Relaxed structures: Al3Ba on amorphous SiO2

The learned potential PET-MAD made the oxide and the electrode by melting and quenching. DFT then relaxed the atoms toward forces of 0.1 eV/Å.

A periodic stack of oxide and electrode (Al32Ba11O68Si34), relaxed in r2SCAN:
145
Lattice="10.5 0 0 0 10.5 0 0 0 26.9669" pbc="T T T"
O 7.039 7.62 0.031
O 2.415 7.305 0.284
O 5.556 5.382 0.438
Si 3.55 8.404 0.631
Si 5.288 3.835 0.835
O 9.437 3.87 0.894
O 6.764 3.176 0.969
Si 0.371 4.628 1.062
Si 6.106 6.774 1.058
O 1.648 3.669 1.314
O 4.811 7.693 1.348
O 7.974 9.728 1.318
O 3.057 9.552 1.633
Si 8.201 3.212 1.727
O 8.615 1.701 2.036
O 4.284 3.713 2.113
O 2.692 1.539 2.26
O 0.221 5.627 2.324
Si 2.762 3.142 2.365
O 6.992 6.436 2.377
Si 8.525 0.17 2.498
Si 2.986 0.077 2.87
O 10.006 10.176 2.86
O 7.959 4.053 3.093
Si 7.574 5.539 3.602
O 0.409 7.845 3.651
O 7.576 0.059 3.796
O 4.335 0.199 3.757
O 2.349 3.649 3.827
Si 0.027 6.294 3.778
O 1.858 10.042 3.89
Si 0.384 9.416 3.975
O 8.945 6.179 4.212
O 5.037 7.716 4.436
O 6.39 5.414 4.718
O 1.029 5.631 4.871
Si 2.292 4.621 5.103
O 3.718 5.434 5.207
Si 5.093 6.257 5.21
Si 4.396 0.573 5.347
Si 7.257 0.225 5.365
O 10.281 9.62 5.458
O 5.922 1.121 5.583
O 3.254 1.584 5.766
Si 5.389 8.496 5.863
O 6.879 9.193 5.903
O 8.493 0.842 6.196
O 0.608 1.564 6.169
O 4.298 9.644 6.171
Si 10.064 0.374 6.515
O 2.084 3.777 6.46
O 5.4 7.046 6.667
Si 2.059 2.111 6.865
O 10.111 10.297 7.994
Ba 8.487 8.178 8.141
Ba 3.344 3.824 9.457
Ba 1.869 10.364 9.453
Ba 8.006 1.793 9.74
Al 5.704 9.553 10.058
Al 7.903 5.539 10.257
Al 0.519 2.762 11.182
Al 7.583 8.002 11.328
Al 4.861 1.256 11.409
Al 6.133 4.116 11.648
Al 10.008 6.73 11.857
Al 10.202 9.387 11.898
Al 1.521 5.005 12.089
Al 8.962 4.097 12.29
Ba 3.475 7.827 12.531
Al 6.762 10.183 12.5
Al 2.361 1.288 12.578
Al 9.392 1.208 12.814
Al 3.86 3.81 12.831
Al 6.896 2.237 13.337
Al 6.962 6.077 13.391
Al 8.702 8.271 13.89
Al 0.515 3.24 13.965
Al 4.737 0.624 14.304
Al 0.335 6.595 14.656
Al 6.005 8.52 14.673
Al 2.663 5.105 14.779
Al 8.822 4.91 14.88
Al 2.834 2.468 14.982
Al 7.628 0.059 15.125
Al 8.855 2.326 15.371
Ba 0.633 10.242 15.365
Al 3.638 9.146 15.853
Ba 5.806 3.67 16.165
Al 4.901 6.948 16.534
Al 2.146 7.056 16.533
Al 3.582 1.068 16.989
Al 5.879 10.216 17.141
Ba 8.311 7.568 17.172
Ba 0.815 3.714 17.526
Al 8.297 0.917 17.603
Ba 3.442 8.52 19.355
O 9.57 7.237 19.491
Si 0.275 8.501 19.939
Ba 5.417 1.642 19.986
O 0.105 4.799 20.299
O 1.247 2.435 20.396
O 3.146 0.361 20.48
Si 10.072 6.299 20.727
O 9.838 9.402 21.016
O 0.803 7.256 21.147
Si 2.153 1.3 21.246
Si 0.354 3.499 21.243
O 9.419 2.911 21.611
O 8.851 6.066 21.772
O 3.143 2.344 22.117
O 1.032 0.606 22.234
O 6.919 2.623 22.193
Si 10.181 10.191 22.356
Si 8.469 2.136 22.628
O 3.889 7.55 22.605
O 6.686 7.485 22.616
O 8.852 0.602 22.682
O 1.095 3.861 22.653
O 3.461 4.941 22.88
Si 7.899 6.452 23.004
Si 2.634 3.555 23.072
Si 5.322 7.806 23.422
O 7.124 5.108 23.466
Si 6.876 3.54 23.61
O 10.32 9.231 23.649
Si 3.502 6.333 23.7
O 5.423 9.291 24.027
O 8.272 2.822 24.117
O 8.784 7.103 24.184
O 5.512 3.249 24.364
O 4.915 6.631 24.517
O 2.885 3.07 24.599
O 2.246 6.425 24.701
Si 9.631 8.349 24.8
O 4.397 0.95 25.072
Si 4.305 2.547 25.182
Si 5 10.005 25.425
O 8.653 9.248 25.723
O 0.301 7.814 25.761
Si 1.439 6.736 26.089
O 3.907 9.09 26.171
O 6.295 10.136 26.372
O 4.452 3.031 26.691
O 0.703 5.416 26.656
Si 7.51 9.175 26.854

A periodic stack of oxide and electrode (Al32Ba11O68Si34), relaxed in r2SCAN:
145
Lattice="10.5 0 0 0 10.5 0 0 0 27.7991" pbc="T T T"
O 4.826 1.167 0.074
O 7.936 8.186 0.545
Si 9.345 7.398 0.791
O 2.757 0.018 1.125
Si 6.49 8.652 1.093
O 10.247 8.545 1.443
Si 5.44 1.07 1.566
O 6.292 10.195 1.676
O 9.538 6.09 1.77
O 6.047 2.515 2.106
O 6.282 7.545 2.226
O 0.657 0.2 2.375
O 1.651 5.824 2.388
O 3.792 4.137 2.473
Si 2.269 0.495 2.633
O 4.139 1.35 2.66
Si 10.187 9.504 2.717
Si 0.106 5.454 2.838
Si 4.705 2.913 3.016
O 0.028 3.833 2.951
Si 3.043 5.446 3.139
O 4.115 6.649 3.232
O 8.728 10.092 3.202
O 1.863 1.957 3.33
Si 5.619 7.125 3.6
O 2.78 9.85 3.71
Si 0.483 2.611 3.936
O 0.248 8.671 3.995
O 9.619 1.787 4.285
O 10.277 5.992 4.336
O 6.482 5.971 4.38
Si 8.646 0.506 4.571
O 4.965 3.194 4.57
O 5.733 8.431 4.551
O 2.624 5.163 4.668
O 7.099 0.869 4.996
Si 3.093 9.808 5.302
O 4.234 0.484 5.439
O 1.052 3.126 5.382
Si 0.16 9.106 5.54
O 9.403 10.122 5.739
Si 1.992 4.335 5.884
Si 10.09 6.162 5.934
Si 5.779 0.701 6.005
Si 6.873 5.861 5.965
O 1.581 9.809 6.01
O 3.785 8.534 6.11
Si 4.926 3.433 6.183
O 8.494 5.792 6.211
Si 5.433 8.454 6.161
O 10.413 7.72 6.379
O 6.025 4.591 6.569
O 3.374 3.813 6.667
O 0.846 5.292 6.657
O 5.566 2.085 6.836
O 6.156 7.123 6.758
O 6.061 9.806 6.796
Ba 1.264 8.646 8.964
Ba 0.871 4.147 9.493
Ba 5.872 5.386 9.557
Al 8.975 6.532 10.238
Al 4.411 8.932 10.492
Al 0.095 0.964 10.72
Al 7.012 8.486 10.86
Al 8.544 2.782 11.085
Al 3.304 1.211 11.198
Al 3.095 6.633 11.238
Al 9.494 9.131 11.519
Al 5.871 2.481 11.616
Al 3.48 3.865 11.709
Al 0.505 6.97 11.889
Al 9.782 4.691 12.538
Al 7.542 6.292 12.483
Al 5.404 10.476 12.506
Al 1.249 2.541 12.571
Al 5.121 7.595 12.804
Al 9.24 0.941 13.074
Al 5.398 4.779 13.185
Ba 1.863 9.597 13.476
Al 7.643 8.813 13.581
Al 7.645 3.276 13.706
Al 9.675 7.263 14.408
Al 6.97 0.63 14.64
Ba 2.176 5.628 14.593
Al 5.094 9.316 14.994
Al 0.434 2.151 15.105
Ba 4.102 2.185 15.221
Al 9.451 4.519 15.27
Al 9.46 10.236 15.47
Ba 6.558 6.337 15.982
Al 8.442 2.178 16.157
Al 0.573 8.455 16.486
Al 3.266 9.402 16.833
Al 9.876 6.219 17.2
Al 0.695 3.908 17.267
Al 8.51 3.932 18.062
Ba 6.641 10.379 18.215
Ba 0.652 0.79 18.367
Ba 2.379 6.722 18.719
O 7.598 9.608 20.4
Si 0.293 8.455 20.474
Ba 9.435 5.328 20.797
O 0.288 10.166 20.858
O 7.066 7.09 21.24
O 1.795 8.197 21.32
Si 7.917 8.557 21.503
O 9.492 8.027 21.555
O 2.708 5.793 21.729
O 5.243 5.15 21.794
O 4.436 7.68 21.755
O 0.967 1.878 22.055
Si 5.726 6.701 22.057
Si 2.863 7.391 22.151
Si 0.466 0.335 22.299
O 3.209 3.298 22.269
Si 3.794 4.79 22.448
Si 1.84 2.843 23.019
O 7.455 8.933 23.052
O 9.689 0.218 23.358
O 0.946 4.165 23.443
O 1.444 10.056 23.396
O 6.072 6.823 23.641
O 2.647 7.454 23.759
O 3.881 5.171 24.033
Si 6.846 8.098 24.287
O 2.213 2.098 24.396
Si 0.199 10.021 24.486
O 9.946 5.789 24.849
Si 3.136 6.365 24.865
Si 0.672 4.722 24.978
O 10.372 8.541 25.035
O 5.775 8.946 25.169
O 7.995 7.518 25.268
Si 9.55 7.226 25.549
O 1.896 5.603 25.576
O 0.416 0.606 25.686
Si 1.346 1.945 25.763
O 0.507 3.36 25.887
O 3.973 7.175 25.976
Si 4.669 8.608 26.308
O 3.573 9.811 26.459
O 2.406 1.706 26.948
O 9.846 6.99 27.116
Si 3.357 0.528 27.522
O 5.398 8.466 27.735
